Relaxed structures from a DFT study of P substituting for Si at the (114)[1-10] symmetric tilt grain boundary in C11b MoSi2

They can include metastable forms and reference structures, such as a clean host or a free molecule. Learned potentials proposed many of the starting structures, and made any amorphous part.

A periodic cell (Mo48PSi95), relaxed in r2SCAN with the first 24 atoms held:
144
Lattice="6.792 -5.9819 0 6.792 5.9819 0 0 0 24.0344" pbc="T T T"
Si 7.597 -3.349 0.242
Si 5.333 2.633 0.242
Si 9.861 2.633 0.242
Mo 2.32 -0.952 0.492
Mo 6.848 -0.952 0.492
Mo 11.376 -0.952 0.492
Si 2.655 1.518 0.981
Si 7.183 1.518 0.981
Si 11.711 1.518 0.981
Si 4.716 -1.73 1.651
Si 9.244 -1.73 1.651
Si 6.98 4.252 1.651
Si 2.054 0.121 22.04
Si 6.582 0.121 22.04
Si 11.11 0.121 22.04
Si 6.552 -2.538 22.349
Si 4.288 3.444 22.349
Si 8.816 3.444 22.349
Mo 6.556 -5.119 22.925
Mo 4.292 0.863 22.925
Mo 8.82 0.863 22.925
Si 4.53 -1.563 23.307
Si 9.058 -1.563 23.307
Si 6.794 4.419 23.307
Mo 7.054 -5.203 2.064
Mo 4.789 0.779 2.065
Mo 9.318 0.779 2.064
Si 6.978 -2.637 2.559
Si 4.714 3.344 2.558
Si 9.242 3.345 2.559
Si 2.499 -0.053 3.009
Si 7.026 -0.053 3.009
Si 11.554 -0.053 3.008
Mo 4.752 -3.48 3.513
Mo 9.28 -3.48 3.513
Mo 7.016 2.502 3.513
Si 4.76 -0.907 4.053
Si 9.289 -0.907 4.051
Si 7.025 5.075 4.053
Si 7.02 -4.337 4.491
Si 4.755 1.645 4.491
Si 9.283 1.645 4.491
Mo 2.504 -1.776 4.997
Mo 7.031 -1.777 4.996
Mo 11.559 -1.777 4.995
Si 2.503 0.779 5.508
Si 7.031 0.78 5.508
Si 11.559 0.779 5.506
Si 4.768 -2.631 5.976
Si 9.296 -2.632 5.976
Si 7.032 3.351 5.976
Mo 0.245 -0.064 6.473
Mo 4.774 -0.065 6.476
Mo 9.301 -0.065 6.47
Si 7.039 -3.481 7.004
Si 4.775 2.503 7.004
Si 9.302 2.505 7.006
Si 2.51 -0.907 7.479
Si 7.039 -0.908 7.472
Si 11.567 -0.909 7.472
Mo 2.511 1.633 7.968
Mo 7.041 1.635 7.968
Mo 11.567 1.635 7.963
Si 4.775 -1.757 8.471
Si 9.305 -1.759 8.466
Si 7.038 4.225 8.471
Si 7.052 -5.208 8.916
Si 4.788 0.769 8.916
Si 9.316 0.772 8.908
Mo 7.029 -2.637 9.429
Mo 4.768 3.336 9.418
Mo 9.292 3.344 9.428
Si 7.066 -0.124 10.02
Si 11.586 -0.128 10.024
Si 2.532 -0.129 10.051
Si 4.801 -3.461 10.329
Si 9.34 -3.458 10.337
Si 7.063 2.527 10.342
Mo 4.854 -0.894 10.907
Mo 9.359 -0.889 10.887
Mo 7.081 5.1 10.9
Si 6.785 -4.446 11.29
Si 4.531 1.534 11.298
Si 9.057 1.524 11.285
Si 3.671 -2.628 12.201
Si 8.194 -2.594 12.182
Si 5.969 3.356 12.233
Mo 6.721 0.935 12.528
Mo 2.168 0.982 12.529
Mo 11.25 0.968 12.512
Si 1.855 -1.502 13.019
Si 10.9 -1.51 13.004
P 6.427 -1.467 13.071
Si 6.581 -4.291 13.685
Si 4.303 1.742 13.668
Si 8.85 1.737 13.664
Mo 4.278 -0.781 14.066
Mo 8.746 -0.778 14.072
Mo 6.508 5.195 14.084
Si 4.315 -3.347 14.561
Si 8.846 -3.334 14.551
Si 6.589 2.643 14.568
Si 2.02 0.06 15.025
Si 11.073 0.058 15.022
Si 6.543 0.088 15.067
Mo 6.557 -2.484 15.496
Mo 4.291 3.488 15.522
Mo 8.827 3.488 15.523
Si 6.557 -5.076 16.071
Si 4.287 0.913 16.065
Si 8.824 0.913 16.069
Si 4.3 -1.642 16.499
Si 8.824 -1.643 16.502
Si 6.561 4.34 16.508
Mo 2.025 1.782 17.005
Mo 6.556 1.785 17.013
Mo 11.087 1.78 17.004
Si 2.035 -0.779 17.523
Si 6.562 -0.78 17.528
Si 11.089 -0.779 17.523
Si 6.563 -3.355 17.994
Si 4.297 2.63 17.992
Si 8.828 2.631 17.993
Mo 4.298 0.063 18.482
Mo 8.826 0.063 18.484
Mo 13.355 0.064 18.485
Si 4.302 -2.509 19.019
Si 8.831 -2.509 19.019
Si 6.566 3.474 19.023
Si 2.04 0.904 19.488
Si 6.568 0.905 19.49
Si 11.096 0.904 19.489
Mo 2.046 -1.638 19.978
Mo 6.573 -1.637 19.977
Mo 11.101 -1.638 19.979
Si 6.575 -4.232 20.49
Si 4.311 1.75 20.49
Si 8.839 1.75 20.49
Si 4.307 -0.781 20.928
Si 8.835 -0.781 20.928
Si 6.571 5.201 20.929
Mo 4.323 -3.348 21.426
Mo 8.851 -3.348 21.426
Mo 6.587 2.634 21.428

A periodic cell (Mo48PSi95), relaxed in r2SCAN with the first 24 atoms held:
144
Lattice="6.792 -5.9819 0 6.792 5.9819 0 0 0 24.0344" pbc="T T T"
Si 7.597 -3.349 0.242
Si 5.333 2.633 0.242
Si 9.861 2.633 0.242
Mo 2.32 -0.952 0.492
Mo 6.848 -0.952 0.492
Mo 11.376 -0.952 0.492
Si 2.655 1.518 0.981
Si 7.183 1.518 0.981
Si 11.711 1.518 0.981
Si 4.716 -1.73 1.651
Si 9.244 -1.73 1.651
Si 6.98 4.252 1.651
Si 2.054 0.121 22.04
Si 6.582 0.121 22.04
Si 11.11 0.121 22.04
Si 6.552 -2.538 22.349
Si 4.288 3.444 22.349
Si 8.816 3.444 22.349
Mo 6.556 -5.119 22.925
Mo 4.292 0.863 22.925
Mo 8.82 0.863 22.925
Si 4.53 -1.563 23.307
Si 9.058 -1.563 23.307
Si 6.794 4.419 23.307
Mo 7.044 -5.203 2.064
Mo 4.781 0.78 2.064
Mo 9.308 0.78 2.064
Si 6.97 -2.637 2.555
Si 4.706 3.346 2.558
Si 9.233 3.346 2.558
Si 2.488 -0.051 3.007
Si 7.016 -0.05 3.007
Si 11.545 -0.051 3.007
Mo 4.74 -3.477 3.513
Mo 9.268 -3.477 3.513
Mo 7.004 2.506 3.517
Si 4.745 -0.903 4.05
Si 9.274 -0.903 4.05
Si 7.009 5.078 4.051
Si 7.004 -4.333 4.488
Si 4.74 1.649 4.489
Si 9.268 1.649 4.489
Mo 2.486 -1.772 4.995
Mo 7.014 -1.772 4.99
Mo 11.543 -1.772 4.996
Si 2.482 0.785 5.505
Si 7.011 0.787 5.509
Si 11.54 0.784 5.504
Si 4.747 -2.626 5.969
Si 9.277 -2.626 5.971
Si 7.012 3.354 5.98
Mo 0.223 -0.059 6.472
Mo 4.753 -0.056 6.472
Mo 9.277 -0.056 6.472
Si 7.014 -3.47 7.001
Si 4.756 2.512 7.005
Si 9.272 2.512 7.003
Si 7.014 -0.914 7.447
Si 2.483 -0.897 7.47
Si 11.544 -0.899 7.471
Mo 2.478 1.644 7.965
Mo 7.012 1.625 7.985
Mo 11.545 1.643 7.962
Si 4.738 -1.752 8.451
Si 9.286 -1.752 8.455
Si 7.012 4.231 8.472
Si 7.019 -5.202 8.912
Si 4.724 0.788 8.905
Si 9.313 0.794 8.906
Mo 7.003 -2.604 9.404
Mo 4.739 3.349 9.413
Mo 9.271 3.354 9.406
P 7.018 -0.16 10.049
Si 2.494 -0.116 10.034
Si 11.544 -0.117 10.027
Si 4.782 -3.445 10.333
Si 9.303 -3.437 10.339
Si 7.054 2.561 10.35
Mo 4.816 -0.862 10.877
Mo 9.276 -0.848 10.88
Mo 7.047 5.12 10.905
Si 6.806 -4.404 11.291
Si 4.522 1.567 11.3
Si 9.093 1.594 11.298
Si 3.766 -2.611 12.27
Si 8.272 -2.614 12.271
Si 5.99 3.354 12.265
Mo 6.755 0.948 12.482
Mo 2.205 0.966 12.513
Mo 11.281 0.956 12.499
Si 1.876 -1.521 13
Si 6.398 -1.53 13.027
Si 10.926 -1.515 13.011
Si 6.606 -4.258 13.673
Si 4.335 1.723 13.679
Si 8.868 1.725 13.674
Mo 4.27 -0.783 14.084
Mo 8.8 -0.78 14.083
Mo 6.538 5.199 14.081
Si 4.35 -3.35 14.576
Si 8.879 -3.346 14.577
Si 6.615 2.635 14.571
Si 2.038 0.051 15.027
Si 6.568 0.056 15.022
Si 11.099 0.051 15.028
Mo 6.581 -2.502 15.528
Mo 4.319 3.479 15.53
Mo 8.846 3.478 15.526
Si 6.578 -5.079 16.07
Si 4.312 0.901 16.071
Si 8.841 0.902 16.07
Si 4.318 -1.648 16.509
Si 8.847 -1.65 16.511
Si 6.584 4.332 16.509
Mo 2.046 1.772 17.012
Mo 6.574 1.772 17.008
Mo 11.103 1.772 17.01
Si 2.051 -0.785 17.525
Si 6.579 -0.785 17.524
Si 11.107 -0.785 17.525
Si 6.578 -3.358 17.995
Si 4.315 2.624 17.994
Si 8.842 2.624 17.993
Mo 4.312 0.058 18.488
Mo 8.84 0.058 18.488
Mo 13.369 0.058 18.488
Si 4.314 -2.513 19.022
Si 8.842 -2.514 19.022
Si 6.578 3.468 19.022
Si 2.051 0.9 19.49
Si 6.578 0.9 19.489
Si 11.107 0.9 19.49
Mo 2.054 -1.642 19.981
Mo 6.582 -1.641 19.981
Mo 11.11 -1.641 19.981
Si 6.582 -4.235 20.491
Si 4.318 1.747 20.491
Si 8.846 1.747 20.491
Si 4.313 -0.784 20.929
Si 8.841 -0.783 20.929
Si 6.577 5.198 20.929
Mo 4.328 -3.35 21.429
Mo 8.856 -3.35 21.429
Mo 6.592 2.632 21.429

A periodic cell (Mo48PSi95), relaxed in r2SCAN with the first 24 atoms held:
144
Lattice="6.792 -5.9819 0 6.792 5.9819 0 0 0 24.0344" pbc="T T T"
Si 7.597 -3.349 0.242
Si 5.333 2.633 0.242
Si 9.861 2.633 0.242
Mo 2.32 -0.952 0.492
Mo 6.848 -0.952 0.492
Mo 11.376 -0.952 0.492
Si 2.655 1.518 0.981
Si 7.183 1.518 0.981
Si 11.711 1.518 0.981
Si 4.716 -1.73 1.651
Si 9.244 -1.73 1.651
Si 6.98 4.252 1.651
Si 2.054 0.121 22.04
Si 6.582 0.121 22.04
Si 11.11 0.121 22.04
Si 6.552 -2.538 22.349
Si 4.288 3.444 22.349
Si 8.816 3.444 22.349
Mo 6.556 -5.119 22.925
Mo 4.292 0.863 22.925
Mo 8.82 0.863 22.925
Si 4.53 -1.563 23.307
Si 9.058 -1.563 23.307
Si 6.794 4.419 23.307
Mo 7.044 -5.203 2.064
Mo 4.78 0.778 2.064
Mo 9.307 0.779 2.064
Si 6.969 -2.637 2.558
Si 4.705 3.344 2.558
Si 9.233 3.345 2.558
Si 2.487 -0.052 3.008
Si 7.015 -0.052 3.008
Si 11.543 -0.052 3.007
Mo 4.739 -3.479 3.513
Mo 9.267 -3.479 3.514
Mo 7.003 2.503 3.513
Si 4.744 -0.906 4.051
Si 9.272 -0.906 4.051
Si 7.008 5.076 4.051
Si 7.003 -4.336 4.49
Si 4.739 1.646 4.49
Si 9.266 1.646 4.49
Mo 2.485 -1.775 4.994
Mo 7.013 -1.775 4.996
Mo 11.54 -1.776 4.993
Si 2.481 0.782 5.508
Si 7.009 0.78 5.506
Si 11.537 0.781 5.504
Si 4.746 -2.628 5.973
Si 9.273 -2.629 5.975
Si 7.01 3.353 5.974
Mo 0.22 -0.062 6.469
Mo 4.75 -0.062 6.472
Mo 9.276 -0.062 6.472
Si 7.012 -3.473 7.008
Si 4.749 2.507 7.005
Si 9.273 2.51 7.003
Si 2.483 -0.903 7.471
Si 7.012 -0.907 7.476
Si 11.539 -0.908 7.465
Mo 2.481 1.637 7.972
Mo 7.009 1.635 7.964
Mo 11.537 1.635 7.965
Si 4.748 -1.757 8.466
Si 9.27 -1.756 8.469
Si 7.009 4.23 8.473
Si 7.016 -5.207 8.899
Si 4.757 0.772 8.91
Si 9.273 0.781 8.909
Mo 7 -2.655 9.427
Mo 4.74 3.345 9.414
Mo 9.258 3.351 9.409
Si 2.499 -0.127 10.024
Si 7.022 -0.129 10.029
Si 11.526 -0.133 9.987
Si 4.756 -3.453 10.33
Si 9.327 -3.431 10.347
Si 7.045 2.523 10.335
Mo 4.795 -0.891 10.891
Mo 9.308 -0.867 10.898
Mo 7.028 5.153 10.908
P 6.811 -4.441 11.312
Si 4.532 1.537 11.29
Si 9.078 1.566 11.299
Si 5.983 3.356 12.241
Si 3.754 -2.633 12.275
Si 8.282 -2.599 12.289
Mo 2.161 0.976 12.512
Mo 6.741 0.959 12.506
Mo 11.334 0.951 12.469
Si 1.874 -1.525 13
Si 6.399 -1.516 12.992
Si 10.928 -1.512 13.006
Si 6.631 -4.248 13.679
Si 4.324 1.726 13.671
Si 8.855 1.739 13.674
Mo 4.272 -0.779 14.079
Mo 8.807 -0.771 14.089
Mo 6.543 5.207 14.074
Si 4.359 -3.346 14.57
Si 8.879 -3.333 14.582
Si 6.61 2.639 14.568
Si 2.042 0.054 15.027
Si 6.571 0.056 15.022
Si 11.1 0.055 15.022
Mo 6.582 -2.497 15.529
Mo 4.321 3.485 15.527
Mo 8.847 3.482 15.526
Si 6.58 -5.077 16.073
Si 4.316 0.907 16.067
Si 8.843 0.908 16.07
Si 4.319 -1.644 16.506
Si 8.85 -1.643 16.512
Si 6.586 4.334 16.509
Mo 2.049 1.776 17.011
Mo 6.575 1.776 17.009
Mo 11.106 1.776 17.004
Si 2.052 -0.782 17.523
Si 6.58 -0.781 17.524
Si 11.109 -0.781 17.523
Si 6.58 -3.353 17.993
Si 4.316 2.627 17.993
Si 8.844 2.627 17.992
Mo 4.313 0.06 18.486
Mo 8.842 0.061 18.488
Mo 13.37 0.061 18.487
Si 4.316 -2.511 19.02
Si 8.843 -2.511 19.022
Si 6.579 3.471 19.021
Si 2.052 0.902 19.49
Si 6.58 0.903 19.489
Si 11.108 0.902 19.489
Mo 2.055 -1.64 19.98
Mo 6.583 -1.639 19.98
Mo 11.111 -1.639 19.98
Si 6.583 -4.233 20.49
Si 4.319 1.749 20.49
Si 8.847 1.749 20.49
Si 4.314 -0.782 20.928
Si 8.841 -0.782 20.929
Si 6.578 5.199 20.929
Mo 4.329 -3.349 21.427
Mo 8.856 -3.349 21.428
Mo 6.592 2.633 21.428

A periodic cell (Mo48PSi95), relaxed in r2SCAN with the first 24 atoms held:
144
Lattice="6.792 -5.9819 0 6.792 5.9819 0 0 0 24.0344" pbc="T T T"
Si 7.597 -3.349 0.242
Si 5.333 2.633 0.242
Si 9.861 2.633 0.242
Mo 2.32 -0.952 0.492
Mo 6.848 -0.952 0.492
Mo 11.376 -0.952 0.492
Si 2.655 1.518 0.981
Si 7.183 1.518 0.981
Si 11.711 1.518 0.981
Si 4.716 -1.73 1.651
Si 9.244 -1.73 1.651
Si 6.98 4.252 1.651
Si 2.054 0.121 22.04
Si 6.582 0.121 22.04
Si 11.11 0.121 22.04
Si 6.552 -2.538 22.349
Si 4.288 3.444 22.349
Si 8.816 3.444 22.349
Mo 6.556 -5.119 22.925
Mo 4.292 0.863 22.925
Mo 8.82 0.863 22.925
Si 4.53 -1.563 23.307
Si 9.058 -1.563 23.307
Si 6.794 4.419 23.307
Mo 7.047 -5.2 2.063
Mo 4.783 0.782 2.063
Mo 9.311 0.782 2.063
Si 6.972 -2.633 2.558
Si 4.708 3.348 2.558
Si 9.236 3.349 2.559
Si 2.491 -0.048 3.009
Si 7.019 -0.048 3.009
Si 11.547 -0.048 3.009
Mo 4.743 -3.474 3.513
Mo 9.271 -3.474 3.513
Mo 7.007 2.508 3.513
Si 4.75 -0.9 4.052
Si 9.278 -0.899 4.051
Si 7.014 5.082 4.052
Si 7.008 -4.329 4.491
Si 4.744 1.653 4.49
Si 9.272 1.653 4.491
Mo 2.491 -1.767 4.994
Mo 7.019 -1.768 4.994
Mo 11.547 -1.768 4.993
Si 2.488 0.789 5.508
Si 7.016 0.79 5.508
Si 11.544 0.789 5.506
Si 4.753 -2.62 5.976
Si 9.281 -2.621 5.975
Si 7.018 3.362 5.976
Mo 0.229 -0.051 6.473
Mo 4.756 -0.053 6.472
Mo 9.285 -0.052 6.471
Si 7.021 -3.463 7.006
Si 4.757 2.518 7.003
Si 9.284 2.52 7.006
Si 2.493 -0.893 7.476
Si 7.02 -0.892 7.473
Si 11.55 -0.894 7.471
Mo 2.491 1.649 7.967
Mo 7.02 1.648 7.965
Mo 11.548 1.649 7.967
Si 4.756 -1.74 8.472
Si 9.287 -1.74 8.466
Si 7.021 4.24 8.473
Si 7.028 -5.192 8.911
Si 4.764 0.789 8.91
Si 9.29 0.792 8.911
Mo 7.013 -2.62 9.421
Mo 4.748 3.357 9.409
Mo 9.274 3.36 9.419
Si 2.498 -0.11 10.035
Si 7.029 -0.106 10.03
Si 11.558 -0.115 10.021
Si 4.788 -3.441 10.332
Si 9.321 -3.433 10.335
Si 7.044 2.547 10.342
Mo 4.796 -0.861 10.901
Mo 9.324 -0.859 10.892
Mo 7.056 5.125 10.912
Si 6.813 -4.405 11.288
Si 4.541 1.569 11.285
Si 9.07 1.563 11.29
Si 3.723 -2.622 12.239
Si 8.278 -2.605 12.248
Si 5.999 3.373 12.271
Mo 2.184 0.967 12.534
Mo 6.73 0.97 12.516
Mo 11.29 0.966 12.524
Si 1.863 -1.52 13.011
Si 6.401 -1.498 12.966
Si 10.915 -1.513 12.99
P 6.576 -4.314 13.663
Si 4.339 1.725 13.665
Si 8.859 1.725 13.67
Mo 4.271 -0.79 14.075
Mo 8.788 -0.787 14.085
Mo 6.536 5.231 14.095
Si 4.315 -3.347 14.575
Si 8.897 -3.346 14.568
Si 6.607 2.626 14.576
Si 2.054 0.04 15.042
Si 6.56 0.04 15.021
Si 11.07 0.038 15.039
Mo 6.574 -2.531 15.497
Mo 4.317 3.478 15.53
Mo 8.836 3.477 15.528
Si 6.572 -5.093 16.084
Si 4.312 0.899 16.066
Si 8.83 0.898 16.069
Si 4.321 -1.656 16.505
Si 8.836 -1.657 16.506
Si 6.578 4.329 16.514
Mo 2.041 1.769 17.004
Mo 6.57 1.765 17.01
Mo 11.099 1.768 17.006
Si 2.047 -0.79 17.527
Si 6.574 -0.793 17.516
Si 11.102 -0.79 17.527
Si 6.575 -3.361 17.985
Si 4.311 2.621 17.992
Si 8.838 2.619 17.995
Mo 4.31 0.054 18.483
Mo 8.835 0.054 18.485
Mo 13.365 0.054 18.492
Si 4.311 -2.517 19.021
Si 8.839 -2.517 19.021
Si 6.575 3.465 19.023
Si 2.048 0.897 19.489
Si 6.576 0.896 19.49
Si 11.103 0.897 19.49
Mo 2.053 -1.644 19.98
Mo 6.58 -1.644 19.976
Mo 11.107 -1.644 19.98
Si 6.58 -4.236 20.49
Si 4.317 1.745 20.49
Si 8.844 1.745 20.491
Si 4.312 -0.785 20.928
Si 8.839 -0.785 20.928
Si 6.575 5.196 20.931
Mo 4.327 -3.351 21.426
Mo 8.855 -3.351 21.426
Mo 6.591 2.63 21.428

A periodic cell (Mo48PSi95), relaxed in r2SCAN with the first 24 atoms held:
144
Lattice="6.792 -5.9819 0 6.792 5.9819 0 0 0 24.0344" pbc="T T T"
Si 7.597 -3.349 0.242
Si 5.333 2.633 0.242
Si 9.861 2.633 0.242
Mo 2.32 -0.952 0.492
Mo 6.848 -0.952 0.492
Mo 11.376 -0.952 0.492
Si 2.655 1.518 0.981
Si 7.183 1.518 0.981
Si 11.711 1.518 0.981
Si 4.716 -1.73 1.651
Si 9.244 -1.73 1.651
Si 6.98 4.252 1.651
Si 2.054 0.121 22.04
Si 6.582 0.121 22.04
Si 11.11 0.121 22.04
Si 6.552 -2.538 22.349
Si 4.288 3.444 22.349
Si 8.816 3.444 22.349
Mo 6.556 -5.119 22.925
Mo 4.292 0.863 22.925
Mo 8.82 0.863 22.925
Si 4.53 -1.563 23.307
Si 9.058 -1.563 23.307
Si 6.794 4.419 23.307
Mo 7.043 -5.203 2.065
Mo 4.78 0.78 2.065
Mo 9.307 0.78 2.068
Si 6.969 -2.635 2.556
Si 4.705 3.346 2.555
Si 9.233 3.346 2.557
Si 2.487 -0.052 3.005
Si 7.015 -0.051 3.006
Si 11.543 -0.051 3.006
Mo 4.738 -3.477 3.516
Mo 9.266 -3.478 3.51
Mo 7.002 2.505 3.516
Si 4.743 -0.903 4.05
Si 7.009 5.078 4.05
Si 9.272 -0.901 4.054
Si 7.001 -4.334 4.486
Si 4.739 1.648 4.486
Si 9.266 1.646 4.495
Mo 2.484 -1.773 4.995
Mo 7.014 -1.771 4.997
Mo 11.538 -1.772 4.996
Si 2.481 0.782 5.504
Si 7.013 0.784 5.507
Si 11.532 0.784 5.505
Si 9.273 -2.64 5.948
Si 4.743 -2.624 5.973
Si 7.012 3.358 5.973
Mo 0.226 -0.055 6.47
Mo 4.743 -0.055 6.47
Mo 9.277 -0.071 6.486
Si 7.002 -3.474 6.99
Si 4.755 2.508 6.991
Si 9.275 2.512 7.004
Si 2.483 -0.898 7.474
Si 6.984 -0.893 7.464
Si 11.567 -0.895 7.46
Mo 7.009 1.642 7.969
Mo 11.537 1.64 7.964
Mo 2.48 1.669 7.965
P 9.274 -1.763 8.495
Si 4.746 -1.747 8.472
Si 7.008 4.233 8.473
Si 7.02 -5.193 8.909
Si 4.748 0.788 8.91
Si 9.281 0.808 8.917
Mo 7.027 -2.62 9.385
Mo 4.708 3.359 9.382
Mo 9.265 3.353 9.413
Si 2.488 -0.124 10.031
Si 7.011 -0.108 10.038
Si 11.56 -0.106 10.027
Si 4.788 -3.441 10.334
Si 7.04 2.548 10.348
Si 9.299 -3.483 10.373
Mo 9.319 -0.889 10.849
Mo 4.783 -0.866 10.899
Mo 7.039 5.12 10.899
Si 6.812 -4.403 11.296
Si 9.056 1.538 11.293
Si 4.548 1.571 11.292
Si 3.716 -2.633 12.246
Si 8.292 -2.61 12.287
Si 6.011 3.367 12.285
Mo 2.218 0.955 12.51
Mo 6.722 0.965 12.518
Mo 11.277 0.954 12.496
Si 1.874 -1.518 13.014
Si 6.402 -1.521 13.001
Si 10.926 -1.515 12.994
Si 6.603 -4.255 13.674
Si 4.343 1.726 13.675
Si 8.861 1.725 13.675
Mo 4.277 -0.781 14.079
Mo 8.804 -0.781 14.084
Mo 6.543 5.205 14.086
Si 4.351 -3.344 14.569
Si 8.882 -3.349 14.579
Si 6.616 2.636 14.582
Si 2.045 0.051 15.032
Si 6.57 0.051 15.027
Si 11.1 0.052 15.024
Mo 6.584 -2.503 15.527
Mo 4.319 3.479 15.53
Mo 8.849 3.479 15.531
Si 6.579 -5.078 16.071
Si 4.317 0.903 16.071
Si 8.844 0.904 16.07
Si 4.323 -1.649 16.508
Si 8.849 -1.647 16.509
Si 6.585 4.334 16.512
Mo 2.049 1.773 17.011
Mo 6.577 1.772 17.013
Mo 11.105 1.773 17.009
Si 2.053 -0.785 17.526
Si 6.581 -0.785 17.524
Si 11.108 -0.784 17.524
Si 6.58 -3.357 17.993
Si 4.316 2.626 17.994
Si 8.845 2.624 17.994
Mo 4.314 0.058 18.489
Mo 8.842 0.058 18.489
Mo 13.37 0.059 18.49
Si 4.316 -2.513 19.021
Si 8.843 -2.513 19.022
Si 6.579 3.469 19.023
Si 2.052 0.9 19.491
Si 6.58 0.9 19.491
Si 11.107 0.901 19.489
Mo 2.055 -1.641 19.982
Mo 6.583 -1.641 19.982
Mo 11.111 -1.641 19.982
Si 6.583 -4.234 20.49
Si 4.319 1.748 20.491
Si 8.847 1.747 20.491
Si 4.314 -0.783 20.929
Si 8.842 -0.783 20.929
Si 6.577 5.199 20.929
Mo 4.328 -3.35 21.429
Mo 8.856 -3.35 21.429
Mo 6.592 2.632 21.43

A periodic cell (Mo48PSi95), relaxed in r2SCAN with the first 24 atoms held:
144
Lattice="6.792 -5.9819 0 6.792 5.9819 0 0 0 24.0344" pbc="T T T"
Si 7.597 -3.349 0.242
Si 5.333 2.633 0.242
Si 9.861 2.633 0.242
Mo 2.32 -0.952 0.492
Mo 6.848 -0.952 0.492
Mo 11.376 -0.952 0.492
Si 2.655 1.518 0.981
Si 7.183 1.518 0.981
Si 11.711 1.518 0.981
Si 4.716 -1.73 1.651
Si 9.244 -1.73 1.651
Si 6.98 4.252 1.651
Si 2.054 0.121 22.04
Si 6.582 0.121 22.04
Si 11.11 0.121 22.04
Si 6.552 -2.538 22.349
Si 4.288 3.444 22.349
Si 8.816 3.444 22.349
Mo 6.556 -5.119 22.925
Mo 4.292 0.863 22.925
Mo 8.82 0.863 22.925
Si 4.53 -1.563 23.307
Si 9.058 -1.563 23.307
Si 6.794 4.419 23.307
Mo 7.047 -5.202 2.066
Mo 4.782 0.78 2.066
Mo 9.31 0.78 2.064
Si 6.972 -2.636 2.559
Si 4.708 3.346 2.558
Si 9.236 3.346 2.558
Si 2.491 -0.051 3.009
Si 7.018 -0.051 3.008
Si 11.547 -0.051 3.007
Mo 4.743 -3.477 3.515
Mo 9.271 -3.476 3.517
Mo 7.006 2.505 3.514
Si 4.749 -0.904 4.052
Si 9.277 -0.903 4.05
Si 7.014 5.078 4.051
Si 7.008 -4.334 4.491
Si 4.744 1.648 4.49
Si 9.272 1.65 4.488
Mo 2.491 -1.771 4.996
Mo 7.018 -1.774 4.999
Mo 11.547 -1.774 4.998
Si 2.488 0.784 5.509
Si 7.015 0.784 5.507
Si 11.544 0.785 5.505
Si 4.753 -2.627 5.975
Si 9.281 -2.628 5.972
Si 7.017 3.355 5.975
Mo 0.231 -0.058 6.474
Mo 4.754 -0.059 6.475
Mo 9.284 -0.054 6.466
Si 7.022 -3.475 7.01
Si 4.755 2.509 7.007
Si 9.284 2.511 7.003
Si 2.493 -0.902 7.472
Si 7.016 -0.902 7.474
Si 11.552 -0.9 7.467
Mo 2.492 1.648 7.998
Mo 7.015 1.639 7.968
Mo 11.549 1.639 7.968
Si 9.28 -1.729 8.434
Si 4.753 -1.755 8.472
Si 7.021 4.228 8.47
Si 7.017 -5.21 8.913
Si 4.772 0.77 8.91
Si 9.289 0.782 8.911
Mo 7.035 -2.643 9.428
Mo 4.722 3.338 9.416
Mo 9.273 3.341 9.412
Si 2.497 -0.147 10.01
Si 7.029 -0.125 10.039
Si 11.563 -0.121 10.029
Si 4.789 -3.445 10.335
P 9.333 -3.404 10.344
Si 7.046 2.535 10.342
Mo 4.786 -0.87 10.902
Mo 9.329 -0.9 10.878
Mo 7.059 5.109 10.892
Si 6.776 -4.433 11.313
Si 9.057 1.537 11.292
Si 4.558 1.56 11.293
Si 3.708 -2.629 12.242
Si 8.241 -2.631 12.25
Si 6.003 3.363 12.263
Mo 2.232 0.962 12.479
Mo 6.732 0.961 12.515
Mo 11.259 0.958 12.509
Si 1.869 -1.508 13.014
Si 6.385 -1.511 13.008
Si 10.923 -1.518 13.008
Si 6.583 -4.26 13.686
Si 4.34 1.734 13.665
Si 8.863 1.728 13.672
Mo 4.264 -0.775 14.076
Mo 8.795 -0.783 14.079
Mo 6.529 5.201 14.083
Si 4.34 -3.34 14.57
Si 8.877 -3.344 14.563
Si 6.611 2.637 14.574
Si 2.034 0.057 15.021
Si 6.563 0.054 15.026
Si 11.088 0.054 15.026
Mo 6.577 -2.502 15.523
Mo 4.313 3.481 15.524
Mo 8.842 3.483 15.528
Si 6.572 -5.08 16.071
Si 4.309 0.905 16.067
Si 8.837 0.904 16.068
Si 4.315 -1.646 16.507
Si 8.842 -1.647 16.505
Si 6.578 4.335 16.509
Mo 2.043 1.775 17.004
Mo 6.571 1.774 17.01
Mo 11.098 1.775 17.009
Si 2.048 -0.783 17.523
Si 6.575 -0.784 17.523
Si 11.103 -0.783 17.524
Si 6.575 -3.356 17.991
Si 4.311 2.625 17.991
Si 8.839 2.626 17.993
Mo 4.31 0.06 18.486
Mo 8.838 0.059 18.487
Mo 13.366 0.06 18.488
Si 4.311 -2.512 19.02
Si 8.84 -2.512 19.02
Si 6.576 3.47 19.021
Si 2.049 0.901 19.488
Si 6.577 0.901 19.489
Si 11.104 0.901 19.489
Mo 2.053 -1.64 19.98
Mo 6.581 -1.641 19.98
Mo 11.108 -1.641 19.98
Si 6.581 -4.234 20.49
Si 4.316 1.748 20.49
Si 8.845 1.748 20.49
Si 4.312 -0.783 20.928
Si 8.84 -0.783 20.928
Si 6.576 5.199 20.929
Mo 4.327 -3.349 21.428
Mo 8.855 -3.349 21.428
Mo 6.591 2.633 21.428
